Relaxed surfaces of TiGeSb (P4/nmm)

Miller indices refer to the conventional cell with roughly a = 3.7 Å, c = 8.2 Å. A slab's termination, or an adsorbate's site, needn't be the most stable one. Unless it was free, the lattice is the bulk crystal's, which may come from another functional.

A (001) slab (4 Ge, 4 Sb and 4 Ti atoms), relaxed in RPBE:
12
Lattice="3.7561 0 0 0 3.7561 0 0 0 29.4153" pbc="T T F"
Sb 2.817 2.817 7.463
Ti 0.939 0.939 8.458
Ge 2.817 0.939 10.559
Ge 0.939 2.817 10.559
Ti 2.817 2.817 12.59
Sb 0.939 0.939 13.732
Sb 2.817 2.817 15.684
Ti 0.939 0.939 16.825
Ge 2.817 0.939 18.856
Ge 0.939 2.817 18.856
Ti 2.817 2.817 20.958
Sb 0.939 0.939 21.952

A (001) slab with Cl added as an adsorbate (1 Cl, 16 Ge, 16 Sb and 16 Ti atoms), relaxed in RPBE with the first 24 atoms held:
49
Lattice="7.5123 0 0 0 7.5123 0 0 0 29.4153" pbc="T T F"
Sb 2.817 2.817 6.213
Sb 6.573 2.817 6.213
Sb 2.817 6.573 6.213
Sb 6.573 6.573 6.213
Ti 0.939 0.939 7.208
Ti 4.695 0.939 7.208
Ti 0.939 4.695 7.208
Ti 4.695 4.695 7.208
Ge 2.817 0.939 9.309
Ge 6.573 0.939 9.309
Ge 0.939 2.817 9.309
Ge 4.695 2.817 9.309
Ge 2.817 4.695 9.309
Ge 6.573 4.695 9.309
Ge 0.939 6.573 9.309
Ge 4.695 6.573 9.309
Ti 2.817 2.817 11.34
Ti 6.573 2.817 11.34
Ti 2.817 6.573 11.34
Ti 6.573 6.573 11.34
Sb 0.939 0.939 12.482
Sb 4.695 0.939 12.482
Sb 0.939 4.695 12.482
Sb 4.695 4.695 12.482
Sb 2.818 2.818 14.436
Sb 6.572 2.818 14.436
Sb 2.818 6.572 14.436
Sb 6.572 6.572 14.436
Ti 0.939 0.939 15.572
Ti 4.695 0.939 15.591
Ti 0.939 4.695 15.591
Ti 4.695 4.695 15.569
Ge 2.808 0.939 17.62
Ge 6.582 0.939 17.62
Ge 0.939 2.808 17.62
Ge 4.695 2.826 17.618
Ge 2.826 4.695 17.618
Ge 6.565 4.695 17.618
Ge 0.939 6.582 17.62
Ge 4.695 6.565 17.618
Ti 2.844 2.844 19.713
Ti 6.546 2.844 19.713
Ti 2.844 6.546 19.713
Ti 6.546 6.546 19.713
Sb 0.939 0.939 20.735
Sb 4.695 0.939 20.667
Sb 0.939 4.695 20.667
Sb 4.695 4.695 20.881
Cl 0.939 0.939 23.17

A (001) slab with Cl added as an adsorbate (1 Cl, 16 Ge, 16 Sb and 16 Ti atoms), relaxed in RPBE with the first 24 atoms held:
49
Lattice="7.5123 0 0 0 7.5123 0 0 0 29.4153" pbc="T T F"
Sb 2.817 2.817 6.213
Sb 6.573 2.817 6.213
Sb 2.817 6.573 6.213
Sb 6.573 6.573 6.213
Ti 0.939 0.939 7.208
Ti 4.695 0.939 7.208
Ti 0.939 4.695 7.208
Ti 4.695 4.695 7.208
Ge 2.817 0.939 9.309
Ge 6.573 0.939 9.309
Ge 0.939 2.817 9.309
Ge 4.695 2.817 9.309
Ge 2.817 4.695 9.309
Ge 6.573 4.695 9.309
Ge 0.939 6.573 9.309
Ge 4.695 6.573 9.309
Ti 2.817 2.817 11.34
Ti 6.573 2.817 11.34
Ti 2.817 6.573 11.34
Ti 6.573 6.573 11.34
Sb 0.939 0.939 12.482
Sb 4.695 0.939 12.482
Sb 0.939 4.695 12.482
Sb 4.695 4.695 12.482
Sb 2.815 2.817 14.438
Sb 6.575 2.817 14.439
Sb 2.819 6.573 14.444
Sb 6.571 6.573 14.437
Ti 0.936 0.939 15.577
Ti 4.698 0.944 15.577
Ti 0.936 4.695 15.577
Ti 4.698 4.69 15.577
Ge 2.817 0.941 17.6
Ge 6.573 0.944 17.62
Ge 0.934 2.817 17.617
Ge 4.699 2.817 17.622
Ge 2.817 4.693 17.6
Ge 6.573 4.691 17.62
Ge 0.936 6.573 17.601
Ge 4.697 6.573 17.598
Ti 2.816 2.817 19.705
Ti 2.818 6.573 19.685
Ti 6.571 6.573 19.704
Ti 6.573 2.817 19.801
Sb 0.961 0.915 20.646
Sb 0.961 4.719 20.646
Sb 4.672 0.917 20.653
Sb 4.672 4.717 20.653
Cl 6.578 2.817 22.463
